Relaxed structures: Pnma CaTiO3(010) on Fm-3m LiBr(100)

1 cell of CaTiO3(010) on 2 of LiBr(100), with [100] along [001]; the film is strained by +1.5% and −0.1% in the plane and −0.3% along its normal. The learned potential PET-MAD placed the film on the substrate, for up to three pairs of terminations. DFT then relaxed up to 6 Å on each side of the interface, with the rest of the substrate held and the rest of the film rigid, and the same atoms of each slab alone.

The interface (14 Br, 10 Ca, 14 Li, 30 O and 10 Ti atoms), relaxed in r2SCAN+rVV10:
78
Lattice="3.8478 3.8478 0 -3.8478 3.8478 0 0 0 50.4" pbc="T T F"
Br -1.922 5.768 7.136
Br 1.925 5.768 7.136
Li 0.002 0.001 7.371
Li 0.002 3.849 7.371
Li -1.912 1.931 9.85
Li -1.912 5.779 9.85
Br 0.002 3.845 9.934
Br 0.002 7.692 9.934
Li 0 0 12.616
Br -1.924 1.924 12.616
Br 1.924 1.924 12.616
Li 0 3.848 12.616
Br 0 0 15.337
Li -1.924 1.924 15.337
Li 1.924 1.924 15.337
Br 0 3.848 15.337
Li 0 0 18.058
Br -1.924 1.924 18.058
Br 1.924 1.924 18.058
Li 0 3.848 18.058
Li -1.919 5.763 20.688
Li 1.914 5.777 20.688
Br 0.005 3.834 20.783
Br 3.835 3.852 20.783
Br -1.889 5.708 23.469
Br 1.861 5.805 23.469
Li -0.058 0.121 24.033
Li 0.123 3.788 24.033
O 0.187 3.578 25.98
O 3.58 4.033 25.98
Ca -1.67 2.053 26.25
Ca 2.054 2.176 26.25
O -1.887 4.182 27.638
O 0.336 5.807 27.638
Ti -3.766 3.917 27.856
Ti 0.071 3.929 27.856
O -0.258 1.95 28.165
O 1.952 3.587 28.164
Ca 1.805 1.837 29.833
O -3.457 3.662 29.796
O -0.183 4.237 29.796
Ca 1.839 5.651 29.832
O -0.255 1.961 31.38
O 1.963 3.589 31.381
Ti -3.808 3.885 31.683
Ti 0.039 3.885 31.683
O -1.884 4.183 31.983
O 0.333 5.811 31.985
Ca -1.765 2.134 33.582
O 0.26 3.524 33.583
O 3.522 4.114 33.582
Ca -1.713 5.934 33.582
O -1.884 4.182 35.181
O 0.333 5.81 35.18
Ti -3.808 3.884 35.482
Ti 0.039 3.884 35.483
O -0.255 1.961 35.786
O 1.964 3.589 35.784
Ca 1.793 1.836 37.382
O -3.443 3.657 37.382
O -0.181 4.247 37.382
Ca 1.843 5.634 37.382
O -0.226 1.984 38.938
O 1.986 3.619 38.94
Ti -0.03 3.828 39.241
Ti -0.004 7.652 39.242
O -1.863 4.187 39.577
O 0.341 5.83 39.581
O 0.291 3.515 41.154
O 3.524 4.138 41.154
Ca -1.834 2.121 41.304
Ca -1.721 5.854 41.302
O -1.939 3.996 42.789
O 0.154 5.75 42.789
Ti 0.034 0.17 42.951
Ti 0.174 3.878 42.951
O -0.189 1.936 43.297
O 1.941 3.653 43.293

The strained slab of Pnma CaTiO3(010) alone (10 Ca, 30 O and 10 Ti atoms), relaxed in r2SCAN+rVV10:
50
Lattice="3.8478 3.8478 0 -3.8478 3.8478 0 0 0 30.72" pbc="T T F"
O 0.202 3.524 6.713
O 3.524 4.049 6.713
Ca -1.622 2.071 6.937
Ca 2.073 2.225 6.937
O -1.89 4.224 8.311
O 0.377 5.805 8.31
Ti -3.76 3.932 8.554
Ti 0.085 3.934 8.554
O -0.311 1.944 8.878
O 1.944 3.536 8.878
Ca 1.805 1.833 10.544
O -3.453 3.661 10.501
O -0.185 4.243 10.501
Ca 1.835 5.651 10.544
O -0.256 1.962 12.085
O 1.963 3.589 12.087
Ti -3.808 3.886 12.388
Ti 0.039 3.885 12.388
O -1.884 4.183 12.688
O 0.332 5.811 12.69
Ca -1.765 2.135 14.287
O 0.26 3.524 14.288
O 3.521 4.114 14.288
Ca -1.714 5.934 14.287
O -1.884 4.183 15.886
O 0.333 5.811 15.885
Ti -3.809 3.885 16.188
Ti 0.039 3.885 16.188
O -0.255 1.962 16.492
O 1.963 3.59 16.489
Ca 1.792 1.836 18.087
O -3.443 3.658 18.087
O -0.181 4.248 18.088
Ca 1.842 5.634 18.088
O -0.226 1.984 19.643
O 1.986 3.619 19.646
Ti -0.031 3.829 19.946
Ti -0.004 7.652 19.948
O -1.863 4.187 20.282
O 0.341 5.83 20.287
O 0.291 3.516 21.859
O 3.523 4.138 21.859
Ca -1.835 2.121 22.01
Ca -1.722 5.855 22.007
O -1.94 3.996 23.494
O 0.154 5.751 23.495
Ti 0.034 0.171 23.657
Ti 0.174 3.878 23.657
O -0.189 1.937 24.003
O 1.941 3.654 23.998

The interface (14 Br, 10 Ca, 14 Li, 30 O and 10 Ti atoms), relaxed in r2SCAN+rVV10:
78
Lattice="3.8478 3.8478 0 -3.8478 3.8478 0 0 0 50.4" pbc="T T F"
Br -1.922 5.768 7.198
Br 1.925 5.768 7.198
Li 0.002 0.001 7.433
Li 0.002 3.849 7.433
Li -1.912 1.931 9.912
Li -1.912 5.779 9.912
Br 0.002 3.845 9.995
Br 0.002 7.692 9.995
Li 0 0 12.678
Br -1.924 1.924 12.678
Br 1.924 1.924 12.678
Li 0 3.848 12.678
Br 0 0 15.399
Li -1.924 1.924 15.399
Li 1.924 1.924 15.399
Br 0 3.848 15.399
Li 0 0 18.12
Br -1.924 1.924 18.12
Br 1.924 1.924 18.12
Li 0 3.848 18.12
Li -1.922 5.765 20.727
Li 1.904 5.783 20.728
Br 3.828 3.86 20.849
Br 0.006 3.834 20.851
Br -1.83 5.654 23.584
Br 1.797 5.877 23.583
Li -0.069 0.259 24.31
Li 0.245 3.801 24.302
O -0.111 1.402 25.956
O 1.387 3.752 25.952
Ti -1.866 1.882 26.23
Ti 1.864 1.999 26.23
O -1.76 3.708 26.456
O -0.156 5.952 26.454
Ca -3.727 3.884 28.003
Ca 0.021 3.985 28.003
O 1.46 2.083 28.07
O 2.064 5.324 28.07
O -1.716 3.791 29.65
O -0.077 5.999 29.652
Ti -2.025 5.67 29.971
Ti 1.814 5.676 29.974
O -0.076 1.581 30.278
O 1.561 3.792 30.28
Ca -0.207 3.607 31.852
Ca 3.59 3.657 31.851
O -1.645 5.478 31.852
O 1.617 6.069 31.852
O 1.542 3.783 33.449
O -0.087 1.562 33.45
Ti 1.838 1.859 33.752
Ti 1.837 5.706 33.752
O -1.718 3.784 34.054
O -0.086 6.004 34.052
O 1.472 2.087 35.651
Ca -3.763 3.907 35.651
Ca 0.033 3.956 35.651
O 2.058 5.345 35.651
O -1.717 3.784 37.249
O -0.086 6.004 37.25
Ti 1.837 1.858 37.551
Ti 1.837 5.706 37.552
O -0.087 1.562 37.853
O 1.543 3.782 37.855
Ca -0.213 3.629 39.4
Ca 3.612 3.655 39.399
O -1.657 5.484 39.43
O 1.616 6.062 39.429
O -0.107 1.514 41.066
O 1.49 3.764 41.067
Ti 1.887 1.901 41.385
Ti 1.883 5.749 41.384
O -1.687 3.776 41.623
O -0.095 6.033 41.624
Ca 0.021 0.19 42.999
Ca 0.17 3.883 42.997
O 1.479 2.016 43.222
O 1.994 5.351 43.222

The strained slab of Pnma CaTiO3(010) alone (10 Ca, 30 O and 10 Ti atoms), relaxed in r2SCAN+rVV10:
50
Lattice="3.8478 3.8478 0 -3.8478 3.8478 0 0 0 30.72" pbc="T T F"
O -0.107 1.637 6.713
O 1.618 3.761 6.715
Ti 1.833 1.991 7.055
Ti 1.972 5.7 7.055
O -1.9 3.728 7.221
O -0.139 5.816 7.222
Ca -3.772 3.83 8.697
Ca -0.038 3.943 8.697
O 1.477 2.12 8.852
O 2.102 5.345 8.852
O -1.706 3.805 10.425
O -0.061 6.008 10.425
Ti -2.06 5.634 10.765
Ti 1.765 5.658 10.764
O -0.059 1.598 11.076
O 1.579 3.807 11.075
Ca -0.206 3.611 12.632
Ca 3.591 3.661 12.631
O -1.644 5.482 12.631
O 1.618 6.072 12.632
O -0.086 1.566 14.23
O 1.543 3.786 14.229
Ti 1.839 1.862 14.531
Ti 1.838 5.71 14.531
O -1.717 3.788 14.834
O -0.085 6.007 14.831
O 1.472 2.091 16.431
Ca -3.763 3.911 16.431
Ca 0.034 3.959 16.43
O 2.059 5.348 16.431
O -1.716 3.787 18.029
O -0.085 6.007 18.03
Ti 1.838 1.861 18.331
Ti 1.837 5.709 18.331
O -0.086 1.566 18.633
O 1.544 3.786 18.635
Ca -0.212 3.632 20.179
Ca 3.613 3.658 20.179
O -1.656 5.488 20.21
O 1.617 6.066 20.209
O -0.106 1.518 21.845
O 1.491 3.768 21.846
Ti 1.888 1.904 22.165
Ti 1.884 5.753 22.164
O -1.686 3.779 22.403
O -0.094 6.036 22.404
Ca 0.022 0.194 23.778
Ca 0.171 3.886 23.776
O 1.48 2.02 24.002
O 1.995 5.354 24.002
